Relaxed surfaces of InSbNb8 (R-3m)

Miller indices refer to the conventional cell with roughly a = 4.7 Å, c = 28.6 Å. A slab's termination, or an adsorbate's site, needn't be the most stable one. Unless it was free, the lattice is the bulk crystal's, which may come from another functional.

A (0001) slab (2 In, 16 Nb and 2 Sb atoms), relaxed in r2SCAN with the first 10 atoms held:
20
Lattice="4.7531 0 0 -2.3765 4.1163 0 0 0 32.8331" pbc="T T F"
In 2.377 1.372 12.175
Nb 0 0 13.243
Nb 0 2.744 14.037
Nb 2.377 1.372 15.131
Nb 0 0 15.873
Sb 0 2.744 16.96
Nb 2.377 1.372 18.048
Nb 0 0 18.79
Nb 0 2.744 19.884
Nb 2.377 1.372 20.678
Sb 0 0 7.565
Nb 0 2.744 8.523
Nb 2.377 1.372 9.177
Nb 0 0 10.403
Nb 0 2.744 11.125
In 0 0 21.706
Nb 0 2.744 22.762
Nb 2.377 1.372 23.689
Nb 0 0 24.596
Nb 0 2.744 25.245

A (0001) slab (4 In, 32 Nb and 4 Sb atoms), relaxed in r2SCAN:
40
Lattice="4.7531 0 0 0 8.2326 0 0 0 33.9207" pbc="T T F"
Sb 0 8.18 7.585
Nb 2.377 6.794 8.474
Nb 0 2.768 8.716
Nb 2.377 1.222 9.195
Nb 0 5.625 9.33
Nb 2.377 4.091 10.059
Nb 0 0.025 10.436
Nb 2.377 6.812 11.101
Nb 0 2.78 11.179
In 2.377 1.324 12.161
In 0 5.529 12.253
Nb 2.377 4.11 13.197
Nb 0 0.011 13.342
Nb 0 2.759 13.994
Nb 2.377 6.849 14.042
Nb 2.377 1.386 15.113
Nb 0 5.487 15.15
Nb 0 0.001 15.929
Nb 2.377 4.122 15.855
Sb 0 2.761 16.94
Sb 2.377 6.844 16.98
Nb 2.377 1.371 17.991
Nb 0 5.483 18.066
Nb 2.377 4.118 18.771
Nb 0 8.219 18.808
Nb 0 2.756 19.878
Nb 2.377 6.846 19.927
Nb 2.377 1.361 20.579
Nb 0 5.495 20.724
In 2.377 4.076 21.668
In 0 0.048 21.76
Nb 2.377 6.825 22.741
Nb 0 2.793 22.82
Nb 2.377 1.347 23.485
Nb 0 5.514 23.862
Nb 2.377 3.98 24.59
Nb 0 0.15 24.725
Nb 2.377 6.837 25.205
Nb 0 2.811 25.447
Sb 2.377 1.424 26.335

A (11-20) slab (5 In, 40 Nb and 5 Sb atoms), relaxed in r2SCAN:
50
Lattice="8.2326 0 0 2.7442 9.5703 0 0 0 24.2862" pbc="T T F"
In 0 0 7.312
Sb 5.488 4.785 7.299
Nb 2.778 1.026 7.411
Nb 8.199 8.544 7.411
Nb 2.715 3.755 7.463
Nb 8.262 5.816 7.463
Nb 5.324 1.82 7.598
Nb 8.325 2.987 7.581
Nb 2.652 6.583 7.581
Nb 5.653 7.75 7.598
Nb 6.826 1.078 9.729
Nb 1.385 1.869 9.732
Nb 9.592 7.701 9.732
Nb 4.151 8.492 9.729
In 4.116 0 9.812
Nb 4.063 2.921 9.762
Nb 6.88 3.74 9.75
Sb 1.372 4.785 9.822
Nb 4.096 5.83 9.75
Nb 6.913 6.649 9.762
In 0 0 12.143
Nb 2.72 1.054 12.143
Nb 5.5 1.849 12.143
Nb 8.207 2.972 12.143
Nb 2.748 3.7 12.143
Sb 5.488 4.785 12.143
Nb 8.229 5.87 12.143
Nb 2.77 6.599 12.143
Nb 5.477 7.721 12.143
Nb 8.257 8.516 12.143
In 4.116 0 14.474
Nb 4.063 2.921 14.524
Nb 6.88 3.74 14.536
Sb 1.372 4.785 14.464
Nb 4.096 5.83 14.536
Nb 6.913 6.649 14.524
Nb 6.826 1.078 14.557
Nb 1.385 1.869 14.554
Nb 9.592 7.701 14.554
Nb 4.151 8.492 14.557
Nb 5.324 1.82 16.688
Nb 8.325 2.987 16.705
Nb 2.652 6.583 16.705
Nb 5.653 7.75 16.688
Nb 2.715 3.755 16.823
Nb 8.262 5.816 16.823
Nb 2.778 1.026 16.875
Nb 8.199 8.544 16.875
In 0 0 16.974
Sb 5.488 4.785 16.987

A (01-18) slab (4 In, 32 Nb and 4 Sb atoms), relaxed in r2SCAN:
40
Lattice="4.7531 0 0 0 14.563 0 0 0 24.8925" pbc="T T F"
Nb 0 11.37 7.577
Nb 0 4.219 7.678
Nb 2.377 13.111 8.024
Nb 2.377 5.952 8.09
In 0 8.427 8.314
Sb 0 1.209 8.365
Nb 2.377 3.295 8.892
Nb 2.377 10.589 8.918
Nb 0 12.972 9.458
Nb 0 5.755 9.567
Nb 2.377 0.689 10.044
Nb 2.377 7.985 10.06
Nb 0 3.056 10.621
Nb 0 10.315 10.619
Sb 2.377 12.526 11.119
In 2.377 5.228 11.155
Nb 0 0.215 11.554
Nb 0 7.527 11.626
Nb 2.377 2.47 12.014
Nb 2.377 9.775 12.058
Nb 0 12.195 12.835
Nb 0 4.938 12.879
Nb 2.377 7.192 13.339
Nb 2.377 14.444 13.266
In 0 2.179 13.738
Sb 0 9.444 13.774
Nb 2.377 4.352 14.272
Nb 2.377 11.655 14.274
Nb 0 6.718 14.849
Nb 0 13.986 14.833
Nb 2.377 1.653 15.326
Nb 2.377 8.998 15.434
Nb 0 4.113 16
Nb 0 11.382 15.975
Sb 2.377 6.198 16.528
In 2.377 13.544 16.578
Nb 0 1.455 16.802
Nb 0 8.86 16.869
Nb 2.377 3.188 17.215
Nb 2.377 10.6 17.316

A (1 0 -1 10) slab (5 In, 40 Nb and 5 Sb atoms), relaxed in r2SCAN:
50
Lattice="4.7531 0 0 0 16.7289 0 0 0 24.4135" pbc="T T F"
Sb 0 1.55 7.229
In 2.377 9.716 7.414
Nb 0 4.772 7.568
Nb 0 7.997 7.619
Nb 2.377 13.321 7.647
Nb 0 15.044 7.554
Nb 2.377 3.174 7.705
Nb 2.377 6.399 7.678
Nb 0 11.555 7.671
Nb 2.377 16.626 7.706
Nb 0 9.786 9.668
Nb 2.377 11.566 9.738
Nb 2.377 14.97 9.735
Nb 0 6.482 9.781
Nb 2.377 1.604 9.854
Nb 0 3.171 9.885
Nb 2.377 8.013 9.936
In 0 13.318 9.919
Nb 0 16.561 9.87
Sb 2.377 4.829 10.08
Nb 2.377 9.951 11.961
Nb 2.377 13.273 12.043
Nb 0 1.547 12.073
Nb 0 4.891 12.193
Sb 0 8.213 12.207
Nb 0 11.534 12.221
In 2.377 16.577 12.207
Nb 0 14.879 12.34
Nb 2.377 3.152 12.37
Nb 2.377 6.474 12.452
Sb 2.377 11.596 14.333
In 0 3.107 14.494
Nb 2.377 8.412 14.478
Nb 0 13.254 14.528
Nb 0 16.593 14.544
Nb 0 9.943 14.632
Nb 2.377 14.821 14.559
Nb 2.377 1.455 14.678
Nb 2.377 4.86 14.676
Nb 0 6.639 14.746
Nb 0 4.87 16.742
Nb 2.377 10.026 16.735
Nb 2.377 13.251 16.709
Nb 2.377 16.528 16.707
Nb 2.377 3.104 16.766
Nb 0 8.428 16.794
Nb 0 11.653 16.845
Nb 0 1.381 16.86
In 2.377 6.709 17
Sb 0 14.875 17.184
